Relaxed surfaces of GeSbGa3As2 (Pmn21)

Miller indices refer to the conventional cell with roughly a = 4.1 Å, b = 28.7 Å, c = 5.8 Å. A slab's termination, or an adsorbate's site, needn't be the most stable one. Unless it was free, the lattice is the bulk crystal's, which may come from another functional.

A (010) slab (8 As, 12 Ga, 4 Ge and 4 Sb atoms), relaxed in r2SCAN+rVV10 with the first 16 atoms held:
28
Lattice="4.0844 0 0 0 5.7681 0 0 0 40.7844" pbc="T T F"
As 2.042 4.331 13.197
Ga 0 5.749 13.213
As 0 1.448 15.185
Ga 2.042 2.867 15.174
As 2.042 4.332 17.149
Ga 0 5.751 17.16
As 0 1.447 19.138
Ga 2.042 2.864 19.122
As 2.042 4.335 21.091
Ga 0 5.739 21.109
Ga 2.042 2.849 23.038
As 0 1.467 23.06
Ga 0 0.15 25.116
Sb 2.042 4.343 25.194
Sb 0 1.524 27.372
Ga 2.042 3.109 27.512
Sb 0 1.256 6.821
Ga 2.042 2.586 7.663
Ga 0 0.007 9.185
As 2.042 4.361 9.29
As 0 1.43 11.216
Ga 2.042 2.849 11.244
Ge 2.042 4.471 29.531
Ge 0 0.084 29.58
Ge 0 1.615 31.512
Ge 2.042 3.007 31.507
Ga 0 5.587 33.142
Sb 2.042 4.179 33.922

A (010) slab (8 As, 12 Ga, 4 Ge and 4 Sb atoms), relaxed in r2SCAN+rVV10:
28
Lattice="4.0844 0 0 0 5.7681 0 0 0 40.9979" pbc="T T F"
As 2.042 4.228 6.939
Ga 0 5.393 7.613
Ga 2.042 2.927 9.038
As 0 1.512 9.139
Ga 0 0.008 11.122
As 2.042 4.362 11.065
Ga 2.042 2.888 13.019
As 0 1.507 13.063
Ga 0 0.181 15.115
Sb 2.042 4.376 15.183
Sb 0 1.558 17.368
Ga 2.042 3.142 17.501
Ge 2.042 4.518 19.501
Ge 0 0.116 19.578
Ge 2.042 3 21.42
Ge 0 1.634 21.497
Ga 0 0.258 23.497
Sb 2.042 4.442 23.63
Sb 0 1.492 25.815
Ga 2.042 3.066 25.883
As 2.042 4.391 27.935
Ga 0 0.004 27.979
As 0 1.478 29.933
Ga 2.042 2.892 29.876
As 2.042 4.396 31.859
Ga 0 0.043 31.959
Ga 2.042 2.509 33.385
As 0 1.344 34.059

A (100) slab (24 As, 36 Ga, 12 Ge and 12 Sb atoms), relaxed in r2SCAN+rVV10:
84
Lattice="5.7681 0 0 0 28.6825 0 0 0 24.491" pbc="T T F"
Sb 1.543 5.325 6.599
Ge 1.872 0.912 6.73
Sb 1.598 25.592 6.661
As 1.509 9.418 7.007
As 1.552 21.244 6.961
As 1.491 13.37 7.06
As 1.495 17.331 7.065
Ga 0.577 2.956 7.358
Ga 0.46 23.341 7.493
Ge 0.419 27.782 7.529
Ga 0.285 7.411 7.585
Ga 0.301 11.379 7.736
Ga 0.284 19.322 7.711
Ga 0.298 15.35 7.758
Ga 2.862 5.343 8.901
Sb 4.316 3.118 9.031
Ga 2.952 25.716 8.985
Ge 2.848 0.897 9.085
Ga 2.758 9.349 9.131
Ga 2.72 21.265 9.137
Sb 4.234 23.417 9.14
As 4.235 7.37 9.197
Ga 2.765 13.344 9.176
Ga 2.762 17.331 9.185
Ge 4.398 27.669 9.192
As 4.202 11.346 9.276
As 4.201 15.339 9.298
As 4.21 19.32 9.287
Sb 1.402 5.267 11.099
Ge 1.495 0.999 11.159
Ga 0.09 2.992 11.177
Ga 5.628 7.393 11.247
As 1.346 9.358 11.184
As 1.35 13.349 11.216
As 1.348 17.349 11.229
As 1.364 21.305 11.212
Sb 1.47 25.569 11.169
Ga 5.669 11.354 11.276
Ga 5.674 15.347 11.295
Ga 5.647 19.337 11.307
Ga 0.027 23.359 11.268
Ge 5.75 27.746 11.274
Ge 2.866 0.937 13.217
Ga 2.911 5.324 13.223
Ga 2.763 9.345 13.184
Ga 2.79 13.336 13.196
Ga 2.785 17.328 13.215
Ga 2.744 21.29 13.244
Sb 4.354 3.114 13.322
As 4.249 7.378 13.279
As 4.232 11.333 13.262
As 4.234 15.334 13.275
As 4.231 19.325 13.307
Ga 2.974 25.691 13.314
Ge 4.379 27.684 13.332
Sb 4.286 23.415 13.392
As 1.326 9.363 15.204
As 1.317 13.343 15.193
As 1.317 17.336 15.215
Ge 1.514 1.013 15.299
Ga 5.646 11.352 15.306
Ga 5.649 15.339 15.315
As 1.351 21.312 15.294
Sb 1.35 5.266 15.351
Ga 5.604 7.417 15.354
Ga 5.643 19.334 15.36
Ge 5.732 27.785 15.406
Ga 0.068 2.967 15.506
Sb 1.432 25.564 15.46
Ga 5.746 23.339 15.59
Ga 3.182 13.333 16.733
Ga 3.168 9.36 16.78
Ga 3.185 17.304 16.755
Ga 3.169 21.272 16.906
Ge 3.303 0.901 16.962
Ga 3.344 5.341 16.998
Ga 3.461 25.727 17.133
As 4.38 11.352 17.426
As 4.375 15.313 17.431
As 4.437 7.439 17.53
As 4.393 19.265 17.484
Sb 4.482 3.09 17.83
Ge 4.756 27.771 17.761
Sb 4.427 23.357 17.892

A (172) slab (48 As, 72 Ga, 24 Ge and 24 Sb atoms), relaxed in r2SCAN+rVV10 with the first 56 atoms held:
168
Lattice="10 0 0 3.3551 33.0856 0 0 0 24.9077" pbc="T T F"
Ga 6.666 26.036 11.225
Ga 3.339 21.461 11.326
As 7.524 23.744 11.307
Ga 10.002 23.775 11.29
As 4.201 26.031 11.279
Sb 10.865 28.472 11.316
Ge 10.054 2.527 11.409
Ga 3.334 14.577 11.445
As 7.518 16.863 11.425
Ga 10.004 16.863 11.403
As 4.186 19.153 11.383
Ga 6.672 19.172 11.372
As 10.854 21.464 11.352
Ga 3.442 28.35 11.371
Sb 7.571 30.921 11.426
Ge 0.928 0.246 11.526
Ge 3.386 0.339 11.51
Ge 7.596 2.56 11.498
Ga 6.803 4.855 11.521
Sb 4.22 5.034 11.489
Sb 0.851 7.536 11.508
Ga 9.989 10.014 11.524
As 4.183 12.27 11.504
Ga 6.661 12.27 11.469
As 10.849 14.553 11.454
Ga 3.428 7.549 11.641
As 7.524 9.97 11.555
Ga 10.153 30.983 11.597
As 4.188 22.569 13.35
Ga 6.666 22.6 13.332
Ga 3.33 24.862 13.267
As 10.865 24.857 13.321
Ga 6.668 15.689 13.445
Ga 3.336 17.998 13.414
As 10.849 17.979 13.425
As 7.517 20.29 13.394
Ga 10.003 20.286 13.369
Ga 10.105 27.175 13.413
Sb 7.529 27.297 13.358
Ge 4.26 1.386 13.54
Ge 6.717 1.353 13.452
Sb 0.884 3.86 13.531
Sb 7.515 6.361 13.55
Ga 3.325 11.096 13.511
As 10.846 11.096 13.547
As 7.512 13.378 13.497
Ga 9.998 13.402 13.487
As 4.181 15.689 13.467
Sb 4.234 29.747 13.468
Ga 3.466 3.68 13.563
As 4.187 8.796 13.598
Ga 6.652 8.839 13.566
Ga 6.817 29.809 13.64
Ge 10.947 32.157 13.568
Ge 3.404 32.251 13.553
Ga 10.091 6.375 13.683
Sb 7.494 30.787 6.82
Sb 0.8 0.227 6.988
Sb 0.811 7.366 6.955
Sb 7.445 9.829 7.027
As 10.775 28.251 7
Ge 4.074 4.722 7.052
As 7.431 23.614 7.133
As 4.1 25.893 7.076
Ge 7.409 2.449 7.187
As 7.4 16.69 7.228
As 4.082 18.991 7.194
As 10.757 21.285 7.158
As 4.02 12.171 7.266
As 10.716 14.418 7.252
Ga 3.098 28.026 7.65
Ga 9.939 30.444 7.625
Ga 3.267 6.955 7.739
Ga 6.439 25.748 7.74
Ga 3.307 0.027 7.77
Ga 9.913 9.666 7.837
Ga 3.095 21.113 7.822
Ga 9.771 23.407 7.786
Ge 9.776 2.446 7.9
Ge 6.375 4.594 7.853
Ga 6.361 12.04 7.881
Ga 3.045 14.268 7.916
Ga 9.734 16.528 7.889
Ga 6.418 18.809 7.854
Ga 10.014 27.242 9.125
Ga 3.348 24.939 9.222
Ga 6.867 29.649 9.154
Ge 3.42 3.758 9.29
Ga 10.222 6.2 9.286
Ga 10.019 20.33 9.318
As 4.206 22.634 9.343
Ga 6.687 22.621 9.268
As 10.874 24.942 9.298
As 7.555 27.273 9.251
Sb 4.267 29.707 9.254
Ge 6.718 1.52 9.439
Sb 7.6 6.286 9.406
Sb 4.225 8.718 9.437
Ga 6.833 8.843 9.446
Ga 3.33 11.192 9.437
Ga 9.994 13.435 9.404
Ga 6.673 15.741 9.394
Ga 3.345 18.031 9.35
As 10.863 18.028 9.415
As 7.537 20.321 9.374
Sb 10.965 32.113 9.372
Ga 3.574 32.269 9.415
Ge 4.26 1.459 9.488
Ge 0.955 3.857 9.463
As 10.855 11.142 9.517
As 7.508 13.443 9.487
As 4.189 15.736 9.455
As 10.913 21.447 15.334
As 7.569 23.737 15.333
As 7.564 16.878 15.411
As 4.239 19.168 15.376
Ga 3.389 21.462 15.426
Ga 10.04 23.734 15.39
Ge 3.414 0.171 15.54
As 7.546 9.98 15.548
As 4.217 12.28 15.486
Ga 3.369 14.587 15.533
As 10.889 14.588 15.457
Ga 10.042 16.888 15.501
Ga 6.717 19.175 15.462
Ga 6.756 26.041 15.53
Sb 4.153 26.123 15.456
Ge 0.95 0.24 15.594
As 0.881 7.642 15.632
Ga 10.025 9.961 15.6
Ga 6.697 12.29 15.571
Sb 10.911 28.526 15.56
Ge 7.695 30.989 15.595
Sb 7.493 2.642 15.662
Ga 10.113 2.551 15.709
Sb 4.139 5.146 15.671
Ga 3.355 7.68 15.671
Ge 10.155 31.077 15.661
Ga 6.747 5.205 15.795
Ga 3.53 28.688 15.795
Ga 9.838 19.976 16.921
Ga 6.525 22.225 16.905
Ga 9.791 13.105 17.021
Ga 6.47 15.41 16.99
Ga 3.149 17.697 16.955
Ga 6.423 8.485 17.095
Ga 3.118 10.811 17.063
Ga 3.141 24.422 17.126
Ge 6.468 29.596 17.149
Ge 3.254 31.77 17.146
Ga 9.725 6.164 17.18
Ga 6.505 0.843 17.319
Ga 9.757 26.941 17.261
Ga 3.022 3.526 17.369
As 10.818 17.884 17.626
As 7.509 20.138 17.598
As 4.193 22.312 17.604
As 10.779 10.999 17.716
As 7.457 13.31 17.689
As 4.135 15.599 17.654
As 4.106 8.716 17.786
As 7.419 6.402 17.855
Sb 10.64 24.559 17.865
Sb 7.258 27.205 17.911
Sb 3.951 1.135 17.976
Ge 4.202 29.686 18.027
Ge 10.914 31.774 17.953
Sb 0.542 3.817 18.054

A (110) slab (24 As, 36 Ga, 12 Ge and 12 Sb atoms), relaxed in r2SCAN+rVV10 with the first 34 atoms held:
84
Lattice="5.7681 0 0 0 28.9719 0 0 0 27.5484" pbc="T T F"
Ga 5.739 19.667 11.438
Ga 3.034 5.626 11.502
As 1.467 21.598 11.713
As 4.351 7.662 11.792
Ga 0.15 23.633 12.003
Ga 2.855 9.593 12.067
As 4.331 11.545 12.345
Sb 1.524 25.867 12.321
Ga 2.867 13.503 12.623
Ge 0.085 28.058 12.633
Ge 1.601 0.986 12.904
As 4.332 15.458 12.902
Ga 0.225 2.966 13.186
Ga 2.864 17.411 13.18
Sb 1.459 5.261 13.512
As 4.335 19.361 13.458
Ga 2.849 21.288 13.732
Ga 5.733 7.396 13.817
Sb 4.343 23.423 14.036
As 1.451 9.323 14.091
Ga 5.749 11.273 14.369
Ga 3.109 25.717 14.363
As 1.448 13.226 14.647
Ge 4.485 27.698 14.645
Ge 2.969 0.626 14.915
Ga 5.751 15.181 14.925
Sb 4.408 2.817 15.227
As 1.447 17.139 15.204
Ga 3.034 5.051 15.545
Ga 5.739 19.091 15.482
As 4.351 7.086 15.835
As 1.467 21.022 15.757
Ga 0.15 23.058 16.047
Ga 2.855 9.017 16.11
Sb 3.817 3.421 7.112
As 4.449 8.098 7.558
Ga 3.295 5.941 7.866
As 4.463 12.052 8.191
Ga 3.239 9.973 8.519
Ge 1.896 2.016 8.563
As 4.469 16.001 8.756
Ga 0.003 3.531 8.935
Ga 3.269 13.934 9.137
Ge 1.407 28.632 9.189
As 4.514 19.922 9.307
Sb 1.29 5.799 9.476
Sb 4.653 24.047 9.619
Ga 5.651 7.959 9.716
Ga 3.284 17.884 9.701
As 1.398 9.846 10.089
Ga 3.326 21.854 10.155
Ga 5.721 11.815 10.304
Ge 4.799 28.398 10.411
Ga 3.447 26.266 10.477
As 1.399 13.765 10.663
Ge 2.994 1.112 10.857
Ga 5.724 15.74 10.867
Sb 4.4 3.373 11.153
As 1.409 17.69 11.22
As 4.293 10.994 16.328
Sb 1.516 25.311 16.396
Ga 2.84 12.944 16.681
Ge 0.11 27.572 16.691
As 4.283 14.919 16.885
Ge 1.915 0.286 17.138
Ga 0.563 2.418 17.072
Ga 2.837 16.868 17.245
Ga 0.442 6.83 17.393
As 4.282 18.838 17.459
Ga 0.4 10.8 17.848
Ga 2.767 20.725 17.832
Sb 1.769 4.637 17.929
Sb 4.174 22.885 18.072
As 1.63 8.761 18.242
Ge 4.291 0.052 18.36
Ga 0.385 14.75 18.412
Ga 2.887 25.152 18.613
As 1.585 12.683 18.792
Ga 0.355 18.711 19.03
Ge 4.78 26.668 18.985
As 1.579 16.632 19.357
Ga 0.411 22.743 19.683
As 1.565 20.585 19.99
Sb 0.933 25.263 20.436
